RaPbCl6 (R-3)

RaPbCl6 was modelled from RaSnF6 (R-3; itself a constructed crystal) by replacing F by Cl, then replacing Sn by Pb.

Method
VASP relaxed the cell in HSE06, with PBE PAW potentials (Cl, Pb_d, Ra_sv), a 450 eV cutoff, Gaussian smearing of 0.02 eV, 25% exact exchange screened at 0.2 1/Å, and energies, forces and stresses corrected to twice the k-points along each axis by r2SCAN's change. A copy was also relaxed with r2SCAN (VASP) and the machine-learned potential PET-MAD-S 1.6.

Computing times, on virtual CPUs of a shared Intel Xeon server
Method | k-points | One run
HSE06 (VASP) | 3×3×3 | 7.3 min on 2 CPUs
r2SCAN (VASP) | 5×5×5 | 3.1 min on 1 CPU
MS1 (VASP) | 5×5×5 | 3.6 min on 1 CPU
M05 (VASP) | 3×3×3 | 2.1 min on 6 CPUs
PET-MAD-S 1.6 | n/a | under 1 s on 1 CPU
One run is the wall time to compute the 8-atom cell from scratch, at fixed geometry with those k-points, plus any analysis of its bands, orbitals and charges, which differs between methods. Semilocal runs correct the energies, forces and stresses of HSE06 (VASP) for a coarse k-mesh, and a single run's time leaves them out.

Spin-orbit coupling is left out of the properties listed below, though the crystal holds Pb and Ra. The HSE06 k-mesh is coarse, which can put its gap about 0.05 eV off.

Properties
Property | HSE06 | r2SCAN | PET-MAD-S 1.6
Band gap (eV) | 2.63 | 1.69 | n/a
Formation energy (eV/atom) | −1.394 | −1.588 | −1.651
Volume per atom (Å³) | 29.06 | 28.05 | 28.83
Bulk modulus (GPa) | n/a | n/a | 19

In HSE06 the gap is indirect; the conduction edge is mainly Cl p and Pb s. M05 typically makes a semiconductor's gap 0.8 eV too wide. The hybrid M05 in the program VASP disagrees on the band gap, giving 3.70 eV.

Stability
At 0 K, PBEsol in the program VASP finds no imaginary vibration at the zone centre.

Structure
The crystal is trigonal (R-3). Its primitive cell in POSCAR format:
RaPbCl6
1.0
4.8358 2.792 2.8698
-4.8358 2.792 2.8698
0 -5.584 2.8698
Cl Pb Ra
6 1 1
Direct
0.7433 0.8481 0.4498
0.2567 0.1519 0.5502
0.4498 0.7433 0.8481
0.5502 0.2567 0.1519
0.8481 0.4498 0.7433
0.1519 0.5502 0.2567
0.5 0.5 0.5
0 0 0